Relaxed surfaces of Hg3BeTe4 (P-43m)

Miller indices refer to the conventional cell with roughly a = 6.4 Å. A slab's termination, or an adsorbate's site, needn't be the most stable one. Unless it was free, the lattice is the bulk crystal's, which may come from another functional.

A (100) slab (2 Be, 6 Hg and 8 Te atoms), relaxed in r2SCAN+rVV10 with the first 8 atoms held:
16
Lattice="6.2951 0 0 0 6.2951 0 0 0 25.4215" pbc="T T F"
Hg 3.148 0 10.278
Hg 0 3.148 10.278
Te 4.866 1.429 11.996
Te 1.429 4.866 11.996
Be 0 0 13.425
Hg 3.148 3.148 13.425
Te 1.429 1.429 14.854
Te 4.866 4.866 14.854
Hg 3.148 3.148 5.31
Te 1.598 1.598 8.477
Te 4.697 4.697 8.477
Be 0 0 8.572
Hg 3.148 0 16.628
Hg 0 3.148 16.628
Te 5.308 0.987 18.335
Te 0.987 5.308 18.335

A (331) slab (8 Be, 24 Hg and 32 Te atoms), relaxed in r2SCAN+rVV10 with the first 27 atoms held:
64
Lattice="8.9026 0 0 4.4513 19.4028 0 0 0 24.9634" pbc="T T F"
Te 2.431 3.715 10.285
Te 6.472 3.715 10.285
Te 4.451 13.087 10.418
Be 4.451 5.106 10.612
Hg 8.903 5.106 10.612
Hg 6.677 14.807 10.612
Hg 11.128 14.807 10.612
Te 8.903 19.309 11.463
Te 2.431 9.843 11.729
Te 6.472 9.843 11.729
Te 4.451 19.215 11.862
Hg 2.226 1.532 12.057
Hg 6.677 1.532 12.057
Be 4.451 11.233 12.057
Hg 8.903 11.233 12.057
Te 4.451 6.033 12.907
Te 6.472 15.97 13.173
Te 11.333 15.97 13.173
Te 8.903 5.939 13.306
Hg 2.226 7.659 13.501
Hg 6.677 7.659 13.501
Be 4.451 17.36 13.501
Hg 8.903 17.36 13.501
Te 4.451 12.16 14.351
Te 2.02 2.694 14.617
Te 6.882 2.694 14.617
Te 8.903 12.066 14.75
Te 8.903 0.898 7.103
Te 6.956 10.669 7.269
Te 10.849 10.669 7.269
Te 4.451 0.408 7.394
Hg 4.451 11.459 8.068
Hg 2.278 1.829 8.239
Hg 6.625 1.829 8.239
Be 8.903 11.587 8.301
Te 8.903 6.916 8.557
Te 6.914 16.796 8.71
Te 10.891 16.796 8.71
Te 4.451 6.772 8.863
Hg 4.451 18.104 8.974
Hg 2.241 8.452 9.072
Hg 6.662 8.452 9.072
Be 8.903 18.144 9.189
Te 8.903 13.162 10.104
Be 8.903 4.064 14.991
Hg 4.451 4.21 15.022
Hg 6.653 13.862 15.009
Hg 11.152 13.862 15.009
Hg 2.138 0.281 15.81
Hg 6.765 0.281 15.81
Hg 4.451 9.898 15.806
Be 8.903 9.986 15.803
Te 4.451 17.972 15.89
Te 6.913 8.78 16.336
Te 10.892 8.78 16.336
Te 8.903 18.238 16.397
Hg 2.146 6.169 17.227
Hg 6.757 6.169 17.227
Be 8.903 16.011 17.251
Te 8.903 4.496 17.386
Hg 4.451 15.552 17.467
Te 4.451 4.838 17.8
Te 7.011 14.63 17.77
Te 10.794 14.63 17.77
